Relaxed structures: F-43m CdTe(110) on P42/mnm SnO2(100)

1 cell of CdTe(110) on 2 of SnO2(100), with [1-10] along [010]; the film is strained by +3.0% and −1.8% in the plane and +0.0% along its normal. The learned potential PET-MAD placed the film on the substrate, for up to three pairs of terminations. DFT then relaxed up to 6 Å on each side of the interface, with the rest of the substrate held and the rest of the film rigid, and the same atoms of each slab alone.

The interface (10 Cd, 32 O, 16 Sn and 10 Te atoms), relaxed in r2SCAN+rVV10:
68
Lattice="0 4.7519 0 -6.4097 0 0 0 0 56" pbc="T T F"
O -3.206 1.725 7.273
O -0.001 1.725 7.273
Sn -4.808 2.321 8.308
Sn -1.603 2.321 8.308
O -3.205 3.425 9.167
O 0 3.425 9.167
O -4.809 0.973 9.825
O -1.604 0.973 9.825
Sn -3.206 0.005 10.709
Sn -0.001 0.005 10.709
O -4.809 3.822 11.617
O -1.604 3.822 11.617
O -3.205 1.451 12.168
O 0 1.451 12.168
Sn -4.807 2.376 13.081
Sn -1.602 2.376 13.081
O -3.205 3.3 14.005
O 0 3.3 14.005
O -4.807 0.923 14.534
O -1.602 0.923 14.534
Sn -3.205 0 15.457
Sn 0 0 15.457
O -4.807 3.828 16.381
O -1.602 3.828 16.381
O -3.205 1.452 16.91
O 0 1.452 16.91
Sn -4.807 2.376 17.833
Sn -1.602 2.376 17.833
O -3.205 3.3 18.757
O 0 3.3 18.757
O -4.807 0.923 19.286
O -1.602 0.923 19.286
Sn -3.205 0 20.209
Sn 0 0 20.209
O -4.813 3.818 21.108
O -1.597 3.814 21.11
O -3.204 1.425 21.687
O -0.002 1.439 21.681
Sn -4.82 2.392 22.576
Sn -1.591 2.379 22.584
O -3.2 3.359 23.392
O -0.006 3.374 23.489
O -4.804 1.058 24.113
O -1.609 1.046 24.153
Sn -3.224 4.688 24.879
Sn -6.387 4.74 25.047
O -4.742 3.937 25.911
O -1.673 3.92 25.903
Te -6.382 1.464 27.727
Cd -1.425 3.832 28.125
Cd -4.818 1.301 30.045
Te -3.304 3.694 30.13
Te -0.038 1.36 32.374
Cd -1.604 3.736 32.375
Cd -4.809 1.36 34.683
Te -3.243 3.736 34.682
Te -0.038 1.36 36.991
Cd -1.604 3.736 36.992
Cd -4.809 1.36 39.3
Te -3.243 3.736 39.299
Te -0.038 1.36 41.608
Cd -1.604 3.736 41.609
Cd -4.809 1.36 43.917
Te -3.243 3.736 43.916
Te -0.086 1.373 46.184
Cd -1.659 3.75 46.297
Cd -4.332 1.378 47.934
Te -3.09 3.753 48.713

The strained slab of F-43m CdTe(110) alone (10 Cd and 10 Te atoms), relaxed in r2SCAN+rVV10:
20
Lattice="0 4.7519 0 -6.4097 0 0 0 0 34.56" pbc="T T F"
Te -6.278 1.417 6.712
Cd -1.111 3.794 7.492
Cd -4.847 1.414 9.128
Te -3.274 3.789 9.242
Te -0.021 1.4 11.508
Cd -1.588 3.776 11.509
Cd -4.792 1.4 13.818
Te -3.226 3.776 13.817
Te -0.021 1.4 16.125
Cd -1.588 3.776 16.127
Cd -4.792 1.4 18.435
Te -3.226 3.776 18.434
Te -0.021 1.4 20.742
Cd -1.588 3.776 20.743
Cd -4.792 1.4 23.052
Te -3.226 3.776 23.051
Te -0.07 1.413 25.319
Cd -1.643 3.79 25.432
Cd -4.316 1.418 27.068
Te -3.073 3.793 27.848
